Relaxed structures from a DFT study of a vacancy of S beside a vacancy of S in the same plane in free-standing monolayer 1T-PtS2

They can include metastable forms and reference structures, such as a clean host or a free molecule. Learned potentials proposed many of the starting structures, and made any amorphous part.

A slab (Pt25S48, charge -1, net moment 3 μB), relaxed in HSE06:
73
Lattice="17.6268 0 0 -8.8134 15.2653 0 0 0 18" pbc="T T F"
S -0.019 4.06 7.749
S 3.627 4.133 7.708
S 1.871 7.184 7.705
S 1.722 1 7.817
S 5.281 1.02 7.787
S 8.823 1.03 7.8
S 12.368 1.034 7.811
S 7.069 4.081 7.819
S 10.58 4.084 7.831
S -1.796 7.098 7.812
S 5.314 7.139 7.817
S 8.801 7.128 7.838
S 12.224 7.19 7.773
S -3.543 10.171 7.814
S 0 10.172 7.785
S 3.545 10.19 7.818
S 7.049 10.166 7.839
S 10.565 10.17 7.84
S 8.813 13.097 7.775
S -5.302 13.218 7.816
S -1.766 13.229 7.791
S 1.779 13.233 7.8
S 5.302 13.229 7.834
S 15.934 0.984 7.862
S 14.104 4.149 7.857
Pt -1.765 3.055 8.853
Pt 3.514 0.005 9.018
Pt 7.049 0.003 9.012
Pt 10.589 0.008 9.022
Pt 14.132 0.006 9.043
Pt 1.715 3.044 8.958
Pt 5.274 3.06 9.005
Pt 8.817 3.053 9.047
Pt 12.357 3.077 9.04
Pt -0.028 6.071 8.953
Pt 3.524 6.105 8.991
Pt 14.085 6.118 9.023
Pt -1.763 9.147 9.014
Pt 1.763 9.145 9.003
Pt -3.525 12.212 9.03
Pt 0.002 12.21 9.011
Pt 3.527 12.217 9.047
Pt 8.816 15.244 9.03
Pt 7.046 6.103 9.06
Pt 10.568 6.116 9.058
Pt 5.283 9.157 9.06
Pt 8.809 9.156 9.071
Pt 12.334 9.159 9.057
Pt 7.055 12.201 9.06
Pt 10.574 12.207 9.058
S 7.035 2.03 10.247
S 3.477 2.059 10.199
S 14.186 2.087 10.209
S 1.719 5.065 10.16
S -0.003 8.089 10.196
S -1.752 11.195 10.24
S 1.75 11.185 10.247
S -3.519 14.256 10.242
S 0.005 14.251 10.233
S 10.594 2.033 10.257
S 5.26 5.077 10.253
S 8.813 5.077 10.29
S 12.349 5.107 10.273
S -3.509 8.136 10.26
S 3.502 8.124 10.252
S 7.039 8.135 10.292
S 10.573 8.143 10.294
S -5.271 11.203 10.282
S 5.277 11.199 10.291
S 8.813 11.19 10.295
S 7.07 14.246 10.278
S -7.047 14.262 10.264
S 3.532 14.265 10.258

A slab (Pt25S48, charge -1, net moment 1 μB), relaxed in HSE06:
73
Lattice="17.6268 0 0 -8.8134 15.2653 0 0 0 18" pbc="T T F"
S -0.04 4.048 7.694
S 3.599 4.122 7.701
S 1.843 7.162 7.702
S 1.739 0.988 7.767
S 5.286 1.022 7.762
S 8.822 1.036 7.777
S 12.365 1.033 7.775
S 15.936 0.961 7.797
S 7.063 4.09 7.81
S 10.574 4.098 7.813
S 14.086 4.162 7.795
S -1.8 7.118 7.766
S 5.311 7.138 7.826
S 12.275 7.168 7.805
S -3.546 10.175 7.802
S 0.003 10.173 7.762
S 3.548 10.178 7.81
S -5.3 13.213 7.802
S -1.765 13.229 7.772
S 1.783 13.229 7.777
S 5.31 13.215 7.814
S 8.82 13.152 7.804
S 8.803 7.133 7.856
S 7.054 10.164 7.856
S 10.565 10.171 7.852
Pt 15.834 3.038 8.799
Pt 1.701 3.018 8.905
Pt -0.062 6.071 8.905
Pt 0.022 -0.001 8.991
Pt 3.521 0.006 8.99
Pt 7.052 0.006 8.99
Pt 10.591 0.009 8.993
Pt 14.133 0.005 9.003
Pt 5.267 3.06 8.988
Pt 8.816 3.057 9.028
Pt 12.358 3.078 9.003
Pt -3.516 6.125 8.99
Pt 3.498 6.09 8.988
Pt 1.757 9.138 8.988
Pt -1.76 9.152 8.99
Pt -3.521 12.215 9.017
Pt 0.006 12.211 8.99
Pt 3.53 12.213 9.028
Pt 7.042 6.103 9.067
Pt 10.582 6.114 9.063
Pt -5.282 9.158 9.062
Pt 5.28 9.154 9.067
Pt 8.812 9.159 9.09
Pt -7.048 12.218 9.062
Pt 7.061 12.214 9.063
S 1.681 5.041 10.137
S 7.033 2.031 10.226
S 10.598 2.033 10.228
S 3.464 2.056 10.169
S 14.176 2.08 10.163
S 5.249 5.07 10.244
S -0.013 8.079 10.169
S 3.489 8.117 10.244
S -1.745 11.197 10.224
S 1.75 11.182 10.226
S -3.514 14.262 10.224
S 0.01 14.253 10.21
S 3.534 14.268 10.229
S 8.817 5.074 10.283
S 12.376 5.093 10.257
S -3.486 8.137 10.254
S 7.037 8.134 10.306
S 10.587 8.141 10.305
S -5.266 11.207 10.275
S 5.277 11.205 10.283
S 8.819 11.204 10.305
S -7.034 14.283 10.254
S 7.073 14.278 10.258

A slab (Pt25S48, charge -2, net moment 2 μB), relaxed in r2SCAN+rVV10:
73
Lattice="17.6178 0 0 -8.8089 15.2574 0 0 0 18" pbc="T T F"
S 1.717 1.019 7.742
S 5.285 1.032 7.742
S -0.003 4.069 7.673
S 3.632 4.144 7.673
S -1.785 7.085 7.739
S 1.878 7.181 7.673
S 12.193 7.189 7.709
S 0.01 10.169 7.741
S 8.795 13.071 7.712
S -1.758 13.229 7.742
S 8.828 1.037 7.777
S 12.368 1.04 7.792
S 15.908 1.025 7.804
S 7.072 4.086 7.812
S 10.585 4.078 7.815
S 14.125 4.112 7.802
S 5.315 7.141 7.815
S 8.793 7.122 7.833
S -3.541 10.165 7.753
S 3.549 10.19 7.813
S 7.038 10.162 7.835
S 10.553 10.165 7.804
S -5.303 13.216 7.755
S 1.786 13.233 7.778
S 5.298 13.235 7.818
Pt -1.694 3.093 8.843
Pt 1.674 3.034 8.92
Pt -0.061 6.041 8.917
Pt 0.003 0.049 8.991
Pt 3.505 0.014 8.971
Pt 7.046 0.008 8.993
Pt 10.592 0.015 9.022
Pt 14.139 0.035 9.037
Pt 5.258 3.059 9
Pt 12.383 3.076 9.035
Pt -3.482 6.084 8.987
Pt 3.497 6.091 9.002
Pt -5.282 9.146 9.024
Pt -1.761 9.135 8.969
Pt 1.752 9.132 9
Pt -3.525 12.208 8.989
Pt 0.004 12.205 8.993
Pt 10.563 12.216 9.026
Pt 8.822 3.055 9.052
Pt 7.041 6.1 9.08
Pt 10.582 6.109 9.056
Pt 5.277 9.156 9.081
Pt 8.807 9.156 9.074
Pt 3.53 12.22 9.054
Pt 7.055 12.217 9.06
S 3.446 2.055 10.188
S 14.214 2.107 10.246
S 1.685 5.045 10.166
S -3.494 8.109 10.227
S -0.024 8.065 10.187
S -1.758 11.184 10.224
S -3.527 14.25 10.225
S 0.002 14.244 10.241
S -7.058 14.284 10.23
S 7.027 2.025 10.262
S 10.604 2.037 10.282
S 5.24 5.065 10.281
S 8.825 5.071 10.324
S 12.39 5.11 10.268
S 3.48 8.113 10.282
S 7.039 8.135 10.327
S 10.587 8.141 10.298
S -5.264 11.203 10.267
S 1.741 11.181 10.263
S 5.277 11.214 10.326
S 8.819 11.205 10.3
S 3.539 14.272 10.283
S 7.095 14.282 10.271

A slab (Pt25S48, charge -2), relaxed in r2SCAN+rVV10:
73
Lattice="17.6178 0 0 -8.8089 15.2574 0 0 0 18" pbc="T T F"
S 8.795 12.805 7.596
S 0.003 4.12 7.698
S -1.789 7.142 7.749
S 1.699 1.035 7.813
S 5.276 1.053 7.823
S 12.372 1.057 7.847
S 3.583 4.135 7.789
S 14.07 4.136 7.78
S 12.295 7.124 7.842
S 1.796 7.155 7.802
S 10.554 10.134 7.843
S -3.55 10.18 7.8
S 0.013 10.199 7.79
S -5.305 13.227 7.796
S -1.759 13.254 7.801
S 1.787 13.255 7.831
S 8.822 1.056 7.855
S 15.954 1.073 7.902
S 7.059 4.083 7.907
S 10.566 4.079 7.889
S 5.3 7.129 7.917
S 8.794 7.096 7.916
S 7.031 10.135 7.89
S 3.547 10.186 7.886
S 5.307 13.25 7.866
Pt -1.694 3.187 8.859
Pt 3.485 0.018 9.029
Pt 1.652 3.076 8.964
Pt -3.464 6.115 9.001
Pt -0.093 6.089 8.953
Pt -1.764 9.17 9.014
Pt -3.533 12.224 9.038
Pt 0.005 12.229 9.049
Pt 10.558 12.194 9.038
Pt 7.039 0.022 9.066
Pt 10.6 0.03 9.082
Pt 0.015 0.12 9.122
Pt 14.164 0.055 9.083
Pt 5.234 3.064 9.096
Pt 8.816 3.061 9.14
Pt 12.39 3.087 9.084
Pt 3.465 6.099 9.1
Pt 10.597 6.104 9.138
Pt -5.27 9.142 9.088
Pt 8.807 9.146 9.13
Pt 1.741 9.152 9.072
Pt 3.538 12.236 9.103
Pt 7.064 12.202 9.079
Pt 7.034 6.098 9.17
Pt 5.273 9.161 9.162
S 1.625 5.067 10.249
S -7.086 14.252 10.241
S 7.018 2.031 10.349
S 3.406 2.053 10.265
S 14.242 2.148 10.274
S 12.43 5.109 10.336
S -3.45 8.111 10.301
S -0.054 8.101 10.26
S -5.266 11.209 10.313
S -1.76 11.203 10.277
S 1.744 11.201 10.314
S 8.821 11.2 10.323
S -3.54 14.254 10.284
S 0.006 14.258 10.304
S 3.558 14.286 10.323
S 7.127 14.274 10.285
S 10.619 2.046 10.351
S 5.221 5.08 10.37
S 8.829 5.085 10.404
S 3.447 8.124 10.374
S 7.038 8.146 10.403
S 10.6 8.148 10.366
S 5.278 11.236 10.388

A slab (Pt25S48, charge -2, net moment 4 μB), relaxed in r2SCAN+rVV10:
73
Lattice="17.6178 0 0 -8.8089 15.2574 0 0 0 18" pbc="T T F"
S -0.015 4.067 7.697
S 3.64 4.143 7.671
S 1.882 7.19 7.673
S 12.179 7.216 7.735
S 8.812 13.04 7.723
S 15.959 0.906 7.783
S 1.726 0.996 7.779
S 5.285 1.027 7.753
S 8.825 1.042 7.77
S 12.372 1.044 7.775
S 7.068 4.088 7.805
S 10.572 4.098 7.815
S 14.081 4.211 7.823
S -1.804 7.108 7.791
S 5.307 7.133 7.811
S 8.789 7.124 7.833
S 7.04 10.15 7.828
S -3.542 10.173 7.793
S 0.003 10.171 7.757
S 3.548 10.18 7.802
S 10.552 10.161 7.82
S -5.297 13.211 7.788
S -1.759 13.229 7.759
S 1.787 13.228 7.769
S 5.304 13.204 7.803
Pt 15.856 3.037 8.757
Pt 1.697 3.032 8.927
Pt -0.048 6.067 8.932
Pt 3.517 0.008 9.003
Pt 7.052 0.011 9.001
Pt 10.595 0.016 9.007
Pt 14.139 0.003 9.016
Pt 5.265 3.06 9.001
Pt 8.818 3.058 9.048
Pt 12.365 3.09 9.028
Pt 3.505 6.095 8.995
Pt 1.757 9.139 9.003
Pt -1.762 9.154 9.011
Pt -3.518 12.215 9.024
Pt 0.008 12.211 9.002
Pt 3.53 12.211 9.044
Pt -8.781 15.253 9.038
Pt -3.516 6.141 9.058
Pt 7.038 6.1 9.077
Pt 10.569 6.12 9.067
Pt 5.276 9.15 9.074
Pt -5.292 9.166 9.059
Pt 8.803 9.153 9.081
Pt -7.045 12.201 9.053
Pt 7.058 12.197 9.056
S 3.46 2.059 10.2
S 14.217 2.094 10.164
S 1.687 5.045 10.162
S -0.011 8.079 10.206
S 0.014 14.252 10.242
S 7.03 2.029 10.265
S 10.6 2.031 10.27
S 5.242 5.066 10.281
S 8.813 5.072 10.323
S 12.358 5.114 10.293
S 3.483 8.114 10.281
S 7.032 8.131 10.329
S 10.574 8.148 10.322
S -3.499 8.154 10.291
S -5.257 11.212 10.308
S -1.744 11.205 10.258
S 1.745 11.181 10.266
S 5.274 11.202 10.318
S 8.816 11.192 10.316
S 7.082 14.249 10.277
S -7.032 14.264 10.278
S -3.508 14.257 10.254
S 3.534 14.267 10.268

A slab (Pt25S48, charge -2, net moment 2 μB), relaxed in HSE06:
73
Lattice="17.6268 0 0 -8.8134 15.2653 0 0 0 18" pbc="T T F"
S -0.017 4.061 7.695
S 3.646 4.146 7.684
S 1.888 7.191 7.684
S 12.192 7.193 7.74
S 8.8 13.068 7.74
S 1.717 1.012 7.764
S 5.286 1.026 7.765
S 8.827 1.033 7.799
S 12.363 1.032 7.811
S 15.901 1.017 7.816
S 7.077 4.087 7.833
S 10.584 4.079 7.84
S 14.121 4.103 7.819
S -1.791 7.087 7.766
S 5.329 7.147 7.836
S -3.55 10.165 7.786
S 0.006 10.171 7.765
S 3.552 10.192 7.833
S 10.557 10.166 7.84
S -5.31 13.214 7.785
S -1.765 13.229 7.768
S 1.782 13.234 7.799
S 5.299 13.232 7.839
S 8.798 7.125 7.864
S 7.044 10.162 7.863
Pt 1.684 3.038 8.915
Pt -1.715 3.081 8.851
Pt -0.052 6.045 8.916
Pt -0.004 0.038 8.99
Pt 3.503 0.011 8.976
Pt 7.045 0.003 8.997
Pt 10.59 0.008 9.024
Pt 14.136 0.025 9.036
Pt 5.266 3.058 8.999
Pt 12.378 3.071 9.037
Pt -3.494 6.083 8.992
Pt 3.51 6.097 8.993
Pt -1.765 9.135 8.977
Pt 1.756 9.137 8.999
Pt 12.337 9.15 9.04
Pt -3.53 12.209 9
Pt 0 12.206 8.997
Pt 10.567 12.215 9.04
Pt 8.822 3.051 9.056
Pt 7.046 6.101 9.085
Pt 10.58 6.109 9.067
Pt 5.281 9.158 9.085
Pt 8.81 9.157 9.086
Pt 3.528 12.221 9.056
Pt 7.055 12.215 9.066
S 1.703 5.054 10.136
S 7.031 2.019 10.246
S 3.455 2.055 10.166
S 14.201 2.093 10.225
S -3.498 8.109 10.216
S -0.018 8.071 10.167
S -1.76 11.186 10.211
S 1.739 11.186 10.246
S -0.003 14.246 10.226
S -7.065 14.288 10.215
S -3.531 14.255 10.211
S 10.603 2.031 10.264
S 5.246 5.064 10.259
S 8.821 5.066 10.311
S 12.385 5.102 10.255
S 3.483 8.117 10.259
S 7.04 8.135 10.316
S 10.589 8.14 10.293
S -5.267 11.207 10.263
S 5.272 11.213 10.311
S 8.818 11.207 10.292
S 3.535 14.273 10.263
S 7.086 14.281 10.253

A slab (Pt25S48, charge -2), relaxed in HSE06:
73
Lattice="17.6268 0 0 -8.8134 15.2653 0 0 0 18" pbc="T T F"
S 8.799 12.727 7.591
S -0.003 4.122 7.725
S 3.593 4.133 7.825
S 14.068 4.127 7.803
S -1.793 7.148 7.773
S 1.779 7.142 7.846
S -3.557 10.178 7.837
S 0.01 10.199 7.82
S -5.309 13.224 7.83
S -1.764 13.257 7.835
S 1.696 1.037 7.854
S 12.37 1.05 7.876
S 5.277 1.05 7.866
S 8.822 1.052 7.895
S 15.957 1.073 7.932
S 10.569 4.075 7.932
S 12.316 7.112 7.897
S 7.031 10.116 7.929
S 10.571 10.111 7.889
S 3.547 10.176 7.917
S 5.308 13.243 7.89
S 1.783 13.256 7.859
S 7.06 4.077 7.954
S 5.303 7.121 7.957
S 8.804 7.081 7.962
Pt -1.701 3.19 8.875
Pt 3.479 0.01 9.045
Pt 1.648 3.086 8.981
Pt -3.454 6.106 9.017
Pt -0.095 6.099 8.964
Pt -1.766 9.172 9.026
Pt 10.563 12.175 9.043
Pt 7.038 0.016 9.085
Pt 10.602 0.022 9.095
Pt 14.169 0.042 9.087
Pt 0.009 0.115 9.143
Pt 5.236 3.059 9.121
Pt 12.394 3.077 9.098
Pt 3.466 6.098 9.12
Pt -5.272 9.139 9.115
Pt 8.813 9.135 9.15
Pt 1.739 9.152 9.086
Pt -3.537 12.224 9.053
Pt 0.002 12.23 9.059
Pt 3.537 12.233 9.109
Pt 7.064 12.184 9.081
Pt 8.819 3.054 9.164
Pt 7.037 6.092 9.196
Pt 10.607 6.095 9.167
Pt 5.273 9.153 9.181
S 1.623 5.077 10.248
S -7.097 14.238 10.222
S 3.404 2.047 10.264
S 10.626 2.036 10.349
S 14.245 2.133 10.259
S 12.446 5.096 10.338
S -3.445 8.109 10.3
S -0.057 8.11 10.258
S -5.26 11.204 10.316
S -1.76 11.202 10.27
S 1.742 11.202 10.302
S 8.823 11.193 10.309
S -3.546 14.252 10.279
S 0.005 14.256 10.299
S 3.559 14.28 10.308
S 7.122 14.259 10.263
S 7.021 2.022 10.353
S 5.221 5.08 10.372
S 8.833 5.079 10.409
S 3.445 8.127 10.372
S 7.04 8.142 10.405
S 10.607 8.141 10.374
S 5.267 11.228 10.381

A slab (Pt25S48, charge -2), relaxed in HSE06:
73
Lattice="17.6268 0 0 -8.8134 15.2653 0 0 0 18" pbc="T T F"
S -0.018 4.061 7.693
S 3.641 4.142 7.687
S 1.881 7.188 7.687
S 12.183 7.204 7.737
S 8.804 13.054 7.736
S 1.721 1.004 7.768
S 5.286 1.026 7.764
S 8.828 1.035 7.793
S 12.368 1.035 7.804
S 15.923 0.996 7.818
S 7.074 4.086 7.829
S 10.58 4.084 7.834
S 14.111 4.132 7.818
S -1.795 7.094 7.768
S 5.322 7.144 7.834
S -3.55 10.168 7.788
S 0.006 10.171 7.764
S 3.55 10.189 7.829
S 10.555 10.164 7.837
S -5.308 13.213 7.788
S -1.764 13.23 7.766
S 1.784 13.234 7.793
S 5.301 13.226 7.834
S 8.793 7.125 7.858
S 7.042 10.159 7.859
Pt -1.725 3.075 8.834
Pt 1.688 3.036 8.913
Pt -0.052 6.05 8.912
Pt 0.004 0.022 8.998
Pt 3.507 0.008 8.98
Pt 7.048 0.004 8.994
Pt 10.593 0.01 9.016
Pt 14.14 0.02 9.029
Pt 5.266 3.058 8.998
Pt 12.376 3.076 9.029
Pt -3.505 6.099 8.998
Pt 3.509 6.097 8.992
Pt -1.765 9.139 8.98
Pt 1.755 9.138 8.998
Pt 12.335 9.154 9.042
Pt -3.528 12.211 9.002
Pt 0.001 12.208 8.994
Pt 10.57 12.212 9.042
Pt 8.821 3.052 9.051
Pt 7.044 6.1 9.081
Pt 10.576 6.112 9.062
Pt 5.279 9.156 9.081
Pt 8.808 9.156 9.083
Pt 3.528 12.22 9.051
Pt 7.056 12.209 9.062
S 1.699 5.052 10.134
S 7.032 2.02 10.242
S 3.457 2.053 10.168
S 14.206 2.096 10.2
S -3.5 8.122 10.224
S -0.019 8.074 10.169
S -1.756 11.191 10.213
S 1.74 11.186 10.242
S 0.001 14.248 10.22
S -7.055 14.279 10.224
S -3.525 14.256 10.213
S 10.603 2.031 10.256
S 5.245 5.064 10.258
S 8.818 5.067 10.306
S 12.377 5.107 10.252
S 3.482 8.117 10.258
S 7.037 8.134 10.313
S 10.586 8.142 10.292
S -5.264 11.209 10.268
S 5.271 11.21 10.307
S 8.818 11.203 10.292
S 3.535 14.273 10.256
S 7.086 14.272 10.252

A slab (Pt25S48, charge +2), relaxed in rev-vdW-DF2:
73
Lattice="17.756 0 0 -8.878 15.3771 0 0 0 18" pbc="T T F"
S 1.777 1.004 7.733
S 0.014 4.109 7.68
S -1.793 7.188 7.733
S 5.329 1.029 7.781
S 8.889 1.036 7.804
S 12.457 1.041 7.782
S 16.047 1.01 7.799
S 3.513 4.081 7.816
S 7.092 4.099 7.824
S 10.659 4.106 7.808
S 14.225 4.166 7.798
S 1.74 7.153 7.816
S 5.295 7.158 7.847
S 8.865 7.165 7.835
S 12.44 7.175 7.831
S 3.545 10.244 7.824
S 7.087 10.246 7.835
S 10.647 10.247 7.815
S -3.554 10.254 7.779
S 0.004 10.251 7.781
S -5.326 13.323 7.779
S -1.767 13.332 7.796
S 1.791 13.331 7.804
S 5.334 13.329 7.808
S 8.883 13.336 7.831
Pt -1.737 3.098 8.8
Pt 1.718 3.035 8.943
Pt -0.064 6.121 8.943
Pt 0.024 0.02 8.992
Pt 7.107 0.005 9.036
Pt 10.675 0.012 9.035
Pt 14.243 0.013 9.021
Pt 5.294 3.073 9.038
Pt 12.459 3.102 9.021
Pt -3.522 6.161 8.991
Pt -5.324 9.218 9.039
Pt -1.778 9.228 9.01
Pt 1.758 9.199 9.038
Pt -7.108 12.308 9.039
Pt -3.548 12.303 9.029
Pt 0.006 12.303 9.036
Pt -5.327 15.374 9.01
Pt 8.882 3.078 9.057
Pt 3.501 6.122 9.052
Pt 7.086 6.142 9.081
Pt 10.671 6.159 9.055
Pt 5.31 9.217 9.081
Pt 8.873 9.224 9.072
Pt 3.556 12.305 9.057
Pt 7.118 12.313 9.055
S 14.34 2.129 10.182
S 1.63 5.042 10.24
S 3.468 2.038 10.255
S 7.08 2.061 10.277
S 10.694 2.068 10.272
S 5.283 5.116 10.307
S 8.892 5.135 10.298
S 12.49 5.138 10.294
S -0.051 8.135 10.255
S -3.519 8.184 10.278
S 3.521 8.168 10.307
S 7.096 8.198 10.32
S 10.658 8.205 10.312
S -5.33 11.274 10.266
S -1.774 11.271 10.272
S 1.773 11.252 10.277
S 5.342 11.284 10.298
S 8.884 11.279 10.312
S -7.101 14.389 10.278
S -3.556 14.356 10.272
S 0.014 14.36 10.276
S 3.587 14.378 10.272
S 7.144 14.399 10.295

A slab (Pt25S48, charge +1, net moment 1 μB), relaxed in rev-vdW-DF2:
73
Lattice="17.756 0 0 -8.878 15.3771 0 0 0 18" pbc="T T F"
S 1.775 1.003 7.72
S 0.008 4.105 7.653
S -1.795 7.186 7.72
S 5.33 1.031 7.777
S 8.89 1.039 7.805
S 12.459 1.042 7.782
S 16.042 1.024 7.784
S 3.517 4.089 7.805
S 7.093 4.104 7.838
S 10.659 4.109 7.82
S 14.233 4.154 7.783
S 1.748 7.153 7.805
S 12.422 7.179 7.824
S 3.549 10.242 7.839
S 10.64 10.243 7.832
S -3.561 10.253 7.779
S 0.006 10.251 7.778
S -5.33 13.317 7.778
S -1.767 13.331 7.791
S 1.794 13.33 7.805
S 5.337 13.329 7.82
S 8.877 13.319 7.824
S 5.303 7.162 7.866
S 8.861 7.166 7.862
S 7.086 10.242 7.862
Pt -1.721 3.109 8.808
Pt 1.694 3.023 8.93
Pt -0.086 6.106 8.93
Pt 0.026 0.044 8.98
Pt 7.106 0.006 9.032
Pt 10.677 0.014 9.035
Pt 14.249 0.025 9.02
Pt 5.285 3.071 9.041
Pt 12.472 3.101 9.02
Pt -3.5 6.151 8.98
Pt -5.32 9.215 9.049
Pt -1.779 9.224 9
Pt 1.751 9.192 9.041
Pt -7.108 12.312 9.049
Pt -3.549 12.302 9.027
Pt 0.007 12.302 9.033
Pt -5.33 15.375 8.999
Pt 8.884 3.078 9.065
Pt 3.487 6.114 9.059
Pt 7.083 6.14 9.104
Pt 10.676 6.154 9.074
Pt 5.307 9.215 9.104
Pt 8.872 9.223 9.098
Pt 3.556 12.306 9.066
Pt 7.116 12.319 9.074
S 3.457 2.037 10.244
S 14.343 2.131 10.196
S 1.62 5.036 10.233
S -0.058 8.125 10.245
S 7.077 2.056 10.28
S 10.699 2.067 10.274
S 5.272 5.107 10.315
S 8.893 5.127 10.319
S 12.507 5.134 10.29
S -3.512 8.175 10.268
S 3.508 8.163 10.315
S 7.092 8.195 10.347
S 10.667 8.202 10.326
S -5.324 11.278 10.274
S -1.774 11.268 10.266
S 1.768 11.252 10.28
S 5.335 11.289 10.319
S 8.885 11.288 10.326
S -7.104 14.398 10.268
S -3.558 14.358 10.265
S 0.014 14.36 10.273
S 3.588 14.384 10.274
S 7.149 14.416 10.29

A slab (Pt25S48), relaxed in rev-vdW-DF2:
73
Lattice="17.756 0 0 -8.878 15.3771 0 0 0 18" pbc="T T F"
S 0.002 4.102 7.63
S 1.77 1.005 7.707
S -1.796 7.18 7.705
S 5.33 1.034 7.772
S 8.891 1.042 7.804
S 12.459 1.042 7.783
S 16.031 1.035 7.766
S 3.524 4.097 7.792
S 10.659 4.111 7.829
S 14.237 4.139 7.764
S 1.759 7.154 7.792
S 12.404 7.182 7.813
S 0.009 10.25 7.771
S 10.634 10.24 7.843
S -3.568 10.251 7.773
S -5.335 13.313 7.773
S -1.768 13.331 7.782
S 1.797 13.33 7.805
S 5.339 13.328 7.83
S 8.871 13.302 7.814
S 7.096 4.109 7.851
S 5.315 7.17 7.88
S 8.858 7.168 7.885
S 3.555 10.243 7.851
S 7.085 10.239 7.885
Pt -1.706 3.117 8.807
Pt 1.671 3.015 8.914
Pt -0.104 6.091 8.912
Pt 3.543 0 8.987
Pt 7.104 0.006 9.027
Pt 10.678 0.014 9.035
Pt 14.253 0.036 9.02
Pt 0.027 0.07 8.968
Pt 5.278 3.07 9.042
Pt 12.483 3.099 9.019
Pt -3.477 6.138 8.966
Pt -1.779 9.219 8.986
Pt 1.747 9.187 9.042
Pt -3.551 12.301 9.02
Pt 0.006 12.3 9.027
Pt 8.885 3.078 9.073
Pt 3.475 6.107 9.064
Pt 7.082 6.138 9.124
Pt 10.681 6.149 9.089
Pt -5.317 9.212 9.054
Pt 5.306 9.216 9.124
Pt 8.873 9.223 9.119
Pt -7.11 12.317 9.054
Pt 3.557 12.307 9.073
Pt 7.115 12.327 9.09
S 3.446 2.037 10.231
S 14.344 2.132 10.211
S 1.615 5.034 10.221
S -0.064 8.117 10.231
S 7.076 2.049 10.282
S 10.702 2.064 10.277
S 5.263 5.099 10.321
S 8.894 5.117 10.338
S 12.525 5.13 10.283
S -3.505 8.166 10.253
S 3.496 8.159 10.321
S 10.677 8.199 10.336
S -5.319 11.281 10.277
S -1.775 11.265 10.255
S 1.761 11.254 10.282
S 5.328 11.295 10.339
S 8.888 11.297 10.336
S -7.11 14.409 10.254
S -3.56 14.358 10.256
S 0.011 14.358 10.269
S 3.588 14.388 10.278
S 7.154 14.433 10.285
S 7.09 8.194 10.37

A slab (Pt25S48, charge -1, net moment 1 μB), relaxed in rev-vdW-DF2:
73
Lattice="17.756 0 0 -8.878 15.3771 0 0 0 18" pbc="T T F"
S 0.005 4.118 7.64
S 1.74 1.019 7.732
S 3.587 4.135 7.747
S -1.802 7.181 7.708
S 8.864 13.184 7.735
S 5.323 1.041 7.772
S 8.892 1.047 7.807
S 12.464 1.048 7.798
S 16.043 1.043 7.802
S 10.66 4.105 7.837
S 14.227 4.144 7.771
S 1.783 7.178 7.768
S 12.375 7.19 7.787
S 10.633 10.225 7.822
S -3.572 10.252 7.765
S 0.008 10.258 7.759
S 3.562 10.251 7.843
S -5.343 13.318 7.768
S -1.772 13.338 7.771
S 1.797 13.338 7.798
S 5.338 13.333 7.83
S 7.11 4.108 7.851
S 5.333 7.176 7.865
S 8.86 7.161 7.873
S 7.087 10.224 7.864
Pt -1.693 3.148 8.818
Pt 1.666 3.052 8.915
Pt -0.094 6.104 8.908
Pt 0.012 0.039 8.98
Pt 3.529 0.008 8.986
Pt 7.099 0.01 9.022
Pt 10.678 0.017 9.038
Pt 14.258 0.039 9.034
Pt 5.281 3.076 9.039
Pt 12.488 3.1 9.035
Pt -3.491 6.147 8.966
Pt 3.488 6.123 9.046
Pt -5.316 9.209 9.046
Pt -1.78 9.225 8.978
Pt 1.749 9.198 9.031
Pt -3.557 12.306 9.008
Pt 0.003 12.307 9.016
Pt 10.643 12.306 9.038
Pt 8.887 3.077 9.082
Pt 7.088 6.139 9.118
Pt 10.678 6.148 9.087
Pt 5.309 9.218 9.114
Pt 8.873 9.217 9.103
Pt 3.557 12.312 9.069
Pt 7.11 12.307 9.073
S 3.443 2.055 10.218
S 14.35 2.137 10.23
S 1.638 5.064 10.2
S -0.058 8.133 10.221
S -3.502 8.17 10.249
S -1.776 11.273 10.244
S -7.12 14.386 10.235
S -3.565 14.36 10.247
S 7.075 2.045 10.29
S 10.701 2.059 10.293
S 5.263 5.106 10.313
S 8.896 5.117 10.345
S 12.52 5.14 10.286
S 3.49 8.168 10.316
S 10.678 8.2 10.326
S -5.315 11.281 10.272
S 1.756 11.263 10.276
S 5.321 11.298 10.34
S 8.886 11.287 10.315
S 0.006 14.359 10.265
S 3.582 14.385 10.283
S 7.156 14.397 10.272
S 7.089 8.196 10.36
